Relaxed structures from a DFT study of AlCl2I adsorbed on Al-terminated Al3Ti(110)

They can include metastable forms and reference structures, such as a clean host or a free molecule. Learned potentials proposed many of the starting structures, and made any amorphous part.

A slab (Al67Cl2ITi18), relaxed in rev-vdW-DF2 with the first 48 atoms held:
88
Lattice="10.842 0 0 -2.7105 12.9145 0 0 0 25" pbc="T T F"
Al 1.355 2.152 6
Al 4.066 2.152 6
Al 6.776 2.152 6
Al 9.487 2.152 6
Al -1.355 6.457 6
Al 1.355 6.457 6
Al 4.066 6.457 6
Al 6.776 6.457 6
Al -1.355 10.762 6
Al 1.355 10.762 6
Al 4.066 10.762 6
Al 6.776 10.762 6
Al 0 0 7.355
Ti 2.711 0 7.355
Al 5.421 0 7.355
Ti 8.132 0 7.355
Ti 0 4.305 7.355
Al 2.71 4.305 7.355
Ti 5.421 4.305 7.355
Al 8.132 4.305 7.355
Al 0 8.61 7.355
Ti 2.711 8.61 7.355
Al 5.421 8.61 7.355
Ti 8.131 8.61 7.355
Al 1.355 2.152 8.71
Al 4.066 2.152 8.71
Al 6.776 2.152 8.71
Al 9.487 2.152 8.71
Al -1.355 6.457 8.71
Al 1.355 6.457 8.71
Al 4.066 6.457 8.71
Al 6.776 6.457 8.71
Al -1.355 10.762 8.71
Al 1.355 10.762 8.71
Al 4.066 10.762 8.71
Al 6.776 10.762 8.71
Ti 0 0 10.066
Al 2.711 0 10.066
Ti 5.421 0 10.066
Al 8.132 0 10.066
Al 0 4.305 10.066
Ti 2.71 4.305 10.066
Al 5.421 4.305 10.066
Ti 8.132 4.305 10.066
Ti 0 8.61 10.066
Al 2.711 8.61 10.066
Ti 5.421 8.61 10.066
Al 8.131 8.61 10.066
Al 4.066 2.15 11.38
Al 6.773 2.149 11.408
Al 1.358 2.153 11.411
Al 9.488 2.151 11.399
Al 6.777 6.449 11.411
Al -1.356 6.457 11.375
Al 1.353 6.461 11.382
Al 4.065 6.453 11.407
Al -1.355 10.765 11.41
Al 1.358 10.767 11.41
Al 4.068 10.761 11.413
Al 6.777 10.759 11.411
Ti 2.711 0.007 12.781
Ti 8.142 0.003 12.778
Ti -0.004 4.311 12.768
Ti 5.418 4.304 12.795
Ti 2.708 8.605 12.786
Ti 8.14 8.602 12.774
Al 2.693 4.336 12.912
Al 8.134 4.316 12.95
Al 5.426 0.027 12.971
Al 0.004 8.645 12.952
Al 5.42 8.579 13.027
Al -2.705 12.911 12.97
Al 4.03 2.166 14.011
Al 9.504 2.155 14.048
Al -1.322 6.476 14.005
Al 1.328 6.471 14.019
Al 6.803 2.124 14.126
Al 1.35 2.166 14.065
Al 4.009 6.447 14.127
Al 6.827 6.489 14.134
Al -1.356 10.763 14.067
Al 1.366 10.769 14.067
Al 4.071 10.771 14.068
Al 6.779 10.76 14.063
Al 5.472 4.392 15.463
Cl 7.045 5.849 16.444
Cl 3.763 5.497 16.496
I 6.042 2.205 16.952

A slab (Al67Cl2ITi18), relaxed in rev-vdW-DF2 with the first 48 atoms held:
88
Lattice="10.842 0 0 -2.7105 12.9145 0 0 0 25" pbc="T T F"
Al 1.355 2.152 6
Al 4.066 2.152 6
Al 6.776 2.152 6
Al 9.487 2.152 6
Al -1.355 6.457 6
Al 1.355 6.457 6
Al 4.066 6.457 6
Al 6.776 6.457 6
Al -1.355 10.762 6
Al 1.355 10.762 6
Al 4.066 10.762 6
Al 6.776 10.762 6
Al 0 0 7.355
Ti 2.711 0 7.355
Al 5.421 0 7.355
Ti 8.132 0 7.355
Ti 0 4.305 7.355
Al 2.71 4.305 7.355
Ti 5.421 4.305 7.355
Al 8.132 4.305 7.355
Al 0 8.61 7.355
Ti 2.711 8.61 7.355
Al 5.421 8.61 7.355
Ti 8.131 8.61 7.355
Al 1.355 2.152 8.71
Al 4.066 2.152 8.71
Al 6.776 2.152 8.71
Al 9.487 2.152 8.71
Al -1.355 6.457 8.71
Al 1.355 6.457 8.71
Al 4.066 6.457 8.71
Al 6.776 6.457 8.71
Al -1.355 10.762 8.71
Al 1.355 10.762 8.71
Al 4.066 10.762 8.71
Al 6.776 10.762 8.71
Ti 0 0 10.066
Al 2.711 0 10.066
Ti 5.421 0 10.066
Al 8.132 0 10.066
Al 0 4.305 10.066
Ti 2.71 4.305 10.066
Al 5.421 4.305 10.066
Ti 8.132 4.305 10.066
Ti 0 8.61 10.066
Al 2.711 8.61 10.066
Ti 5.421 8.61 10.066
Al 8.131 8.61 10.066
Al 6.772 2.149 11.409
Al 1.353 2.156 11.412
Al 4.063 2.151 11.412
Al 9.483 2.154 11.411
Al -1.352 6.459 11.386
Al 1.36 6.462 11.426
Al 4.068 6.457 11.377
Al 6.778 6.455 11.402
Al -1.353 10.761 11.385
Al 1.36 10.757 11.424
Al 4.068 10.762 11.379
Al 6.777 10.764 11.404
Ti -0.011 4.317 12.782
Ti 5.42 4.308 12.784
Ti 2.732 8.611 12.804
Ti 8.143 8.609 12.766
Ti -0.01 12.906 12.783
Ti 5.42 12.907 12.783
Al 5.453 8.611 12.898
Al 10.834 0.015 12.968
Al 2.703 4.333 12.995
Al 8.122 4.292 12.965
Al 0.012 8.609 12.962
Al 2.703 12.884 12.991
Al 9.458 6.45 14.024
Al 4.113 6.472 14.002
Al 4.115 10.749 14.004
Al -1.384 10.77 14.023
Al 4.056 2.143 14.066
Al 1.353 2.16 14.066
Al 6.768 2.15 14.064
Al 9.484 2.156 14.068
Al 6.785 6.473 14.062
Al 6.786 10.748 14.065
Al 1.322 6.438 14.171
Al 1.322 10.779 14.168
Al 2.741 8.611 15.519
Cl 1.454 6.879 16.502
Cl 1.461 10.349 16.501
I 4.805 8.604 17.089

A slab (Al67Cl2ITi18), relaxed in rev-vdW-DF2 with the first 48 atoms held:
88
Lattice="10.842 0 0 -2.7105 12.9145 0 0 0 25" pbc="T T F"
Al 1.355 2.152 6
Al 4.066 2.152 6
Al 6.776 2.152 6
Al 9.487 2.152 6
Al -1.355 6.457 6
Al 1.355 6.457 6
Al 4.066 6.457 6
Al 6.776 6.457 6
Al -1.355 10.762 6
Al 1.355 10.762 6
Al 4.066 10.762 6
Al 6.776 10.762 6
Al 0 0 7.355
Ti 2.711 0 7.355
Al 5.421 0 7.355
Ti 8.132 0 7.355
Ti 0 4.305 7.355
Al 2.71 4.305 7.355
Ti 5.421 4.305 7.355
Al 8.132 4.305 7.355
Al 0 8.61 7.355
Ti 2.711 8.61 7.355
Al 5.421 8.61 7.355
Ti 8.131 8.61 7.355
Al 1.355 2.152 8.71
Al 4.066 2.152 8.71
Al 6.776 2.152 8.71
Al 9.487 2.152 8.71
Al -1.355 6.457 8.71
Al 1.355 6.457 8.71
Al 4.066 6.457 8.71
Al 6.776 6.457 8.71
Al -1.355 10.762 8.71
Al 1.355 10.762 8.71
Al 4.066 10.762 8.71
Al 6.776 10.762 8.71
Ti 0 0 10.066
Al 2.711 0 10.066
Ti 5.421 0 10.066
Al 8.132 0 10.066
Al 0 4.305 10.066
Ti 2.71 4.305 10.066
Al 5.421 4.305 10.066
Ti 8.132 4.305 10.066
Ti 0 8.61 10.066
Al 2.711 8.61 10.066
Ti 5.421 8.61 10.066
Al 8.131 8.61 10.066
Al 6.772 2.148 11.409
Al 1.353 2.156 11.412
Al 4.063 2.151 11.412
Al 9.483 2.154 11.411
Al -1.353 6.459 11.387
Al 1.361 6.463 11.425
Al 4.068 6.457 11.377
Al 6.778 6.455 11.403
Al -1.353 10.761 11.386
Al 1.361 10.757 11.424
Al 4.068 10.762 11.379
Al 6.777 10.764 11.405
Ti -0.01 4.317 12.782
Ti 5.42 4.308 12.785
Ti 2.733 8.61 12.803
Ti 8.142 8.609 12.766
Ti -0.009 12.907 12.783
Ti 5.42 12.908 12.783
Al 5.453 8.611 12.898
Al 10.835 0.014 12.968
Al 2.704 4.334 12.996
Al 8.122 4.293 12.965
Al 0.012 8.608 12.961
Al 2.703 12.883 12.991
Al 4.115 6.472 14.003
Al 9.457 6.451 14.025
Al 4.116 10.748 14.003
Al -1.384 10.77 14.024
Al 4.057 2.143 14.066
Al 1.353 2.159 14.066
Al 6.768 2.15 14.063
Al 9.485 2.156 14.067
Al 6.785 6.474 14.063
Al 6.786 10.748 14.065
Al 1.322 6.436 14.169
Al 1.324 10.777 14.169
Al 2.736 8.602 15.52
Cl 1.448 6.868 16.498
Cl 1.46 10.341 16.501
I 4.81 8.56 17.081

A slab (Al67Cl2ITi18), relaxed in rev-vdW-DF2 with the first 48 atoms held:
88
Lattice="10.842 0 0 -2.7105 12.9145 0 0 0 25" pbc="T T F"
Al 1.355 2.152 6
Al 4.066 2.152 6
Al 6.776 2.152 6
Al 9.487 2.152 6
Al -1.355 6.457 6
Al 1.355 6.457 6
Al 4.066 6.457 6
Al 6.776 6.457 6
Al -1.355 10.762 6
Al 1.355 10.762 6
Al 4.066 10.762 6
Al 6.776 10.762 6
Al 0 0 7.355
Ti 2.711 0 7.355
Al 5.421 0 7.355
Ti 8.132 0 7.355
Ti 0 4.305 7.355
Al 2.71 4.305 7.355
Ti 5.421 4.305 7.355
Al 8.132 4.305 7.355
Al 0 8.61 7.355
Ti 2.711 8.61 7.355
Al 5.421 8.61 7.355
Ti 8.131 8.61 7.355
Al 1.355 2.152 8.71
Al 4.066 2.152 8.71
Al 6.776 2.152 8.71
Al 9.487 2.152 8.71
Al -1.355 6.457 8.71
Al 1.355 6.457 8.71
Al 4.066 6.457 8.71
Al 6.776 6.457 8.71
Al -1.355 10.762 8.71
Al 1.355 10.762 8.71
Al 4.066 10.762 8.71
Al 6.776 10.762 8.71
Ti 0 0 10.066
Al 2.711 0 10.066
Ti 5.421 0 10.066
Al 8.132 0 10.066
Al 0 4.305 10.066
Ti 2.71 4.305 10.066
Al 5.421 4.305 10.066
Ti 8.132 4.305 10.066
Ti 0 8.61 10.066
Al 2.711 8.61 10.066
Ti 5.421 8.61 10.066
Al 8.131 8.61 10.066
Al 4.067 2.15 11.401
Al 1.357 2.154 11.376
Al 6.779 2.154 11.384
Al 9.491 2.158 11.427
Al -1.349 6.455 11.42
Al 1.357 6.457 11.38
Al 4.065 6.458 11.41
Al 6.777 6.456 11.386
Al -1.36 10.763 11.41
Al 1.351 10.757 11.409
Al 4.062 10.763 11.41
Al 6.773 10.765 11.411
Ti 8.12 0.01 12.78
Ti 0.021 4.305 12.816
Ti 5.429 4.302 12.77
Ti 2.709 8.606 12.78
Ti 8.119 8.607 12.773
Ti -0.002 12.913 12.782
Al 2.741 4.3 12.914
Al 10.833 0.021 12.994
Al 8.141 4.298 12.969
Al -0.009 8.581 12.973
Al 5.414 8.622 12.968
Al 2.701 12.897 12.961
Al 1.404 2.15 14.001
Al 6.745 2.139 14.02
Al 1.401 6.457 14.004
Al 6.754 6.461 14.027
Al 4.076 2.157 14.056
Al 4.075 6.449 14.067
Al -1.365 10.747 14.065
Al 1.346 10.758 14.064
Al 4.063 10.764 14.067
Al 6.773 10.767 14.066
Al 9.452 2.129 14.172
Al 9.463 6.475 14.161
Al 0.081 4.253 15.537
Cl 9.506 2.581 16.483
Cl 1.823 3.914 16.806
I -1.131 6.364 16.905

A slab (Al67Cl2ITi18), relaxed in rev-vdW-DF2 with the first 48 atoms held:
88
Lattice="10.842 0 0 -2.7105 12.9145 0 0 0 25" pbc="T T F"
Al 1.355 2.152 6
Al 4.066 2.152 6
Al 6.776 2.152 6
Al 9.487 2.152 6
Al -1.355 6.457 6
Al 1.355 6.457 6
Al 4.066 6.457 6
Al 6.776 6.457 6
Al -1.355 10.762 6
Al 1.355 10.762 6
Al 4.066 10.762 6
Al 6.776 10.762 6
Al 0 0 7.355
Ti 2.711 0 7.355
Al 5.421 0 7.355
Ti 8.132 0 7.355
Ti 0 4.305 7.355
Al 2.71 4.305 7.355
Ti 5.421 4.305 7.355
Al 8.132 4.305 7.355
Al 0 8.61 7.355
Ti 2.711 8.61 7.355
Al 5.421 8.61 7.355
Ti 8.131 8.61 7.355
Al 1.355 2.152 8.71
Al 4.066 2.152 8.71
Al 6.776 2.152 8.71
Al 9.487 2.152 8.71
Al -1.355 6.457 8.71
Al 1.355 6.457 8.71
Al 4.066 6.457 8.71
Al 6.776 6.457 8.71
Al -1.355 10.762 8.71
Al 1.355 10.762 8.71
Al 4.066 10.762 8.71
Al 6.776 10.762 8.71
Ti 0 0 10.066
Al 2.711 0 10.066
Ti 5.421 0 10.066
Al 8.132 0 10.066
Al 0 4.305 10.066
Ti 2.71 4.305 10.066
Al 5.421 4.305 10.066
Ti 8.132 4.305 10.066
Ti 0 8.61 10.066
Al 2.711 8.61 10.066
Ti 5.421 8.61 10.066
Al 8.131 8.61 10.066
Al 6.772 2.149 11.409
Al 1.352 2.155 11.41
Al 4.063 2.153 11.411
Al 9.482 2.155 11.41
Al -1.354 6.459 11.389
Al 1.362 6.459 11.422
Al 4.068 6.457 11.378
Al 6.776 6.456 11.407
Al -1.353 10.762 11.382
Al 1.36 10.756 11.424
Al 4.068 10.761 11.378
Al 6.778 10.764 11.402
Ti -0.013 4.312 12.772
Ti 5.42 4.305 12.781
Ti 2.732 8.611 12.815
Ti 8.14 8.611 12.77
Ti -0.01 12.91 12.781
Ti 5.42 12.91 12.78
Al 5.452 8.619 12.913
Al 10.835 0.022 12.964
Al 2.702 4.332 12.976
Al 8.123 4.296 12.965
Al 0.01 8.614 12.969
Al 2.702 12.89 12.991
Al 4.108 6.459 14.001
Al 9.465 6.455 14.03
Al -1.386 10.777 14.018
Al 4.117 10.766 14.006
Al 4.055 2.147 14.067
Al 1.352 2.165 14.066
Al 6.769 2.152 14.063
Al 9.484 2.158 14.067
Al 6.785 6.467 14.064
Al 6.788 10.76 14.057
Al 1.33 6.437 14.164
Al 1.32 10.782 14.169
Al 2.793 8.667 15.535
Cl 1.354 10.319 16.48
Cl 4.534 9.06 16.793
I 1.629 6.539 16.909
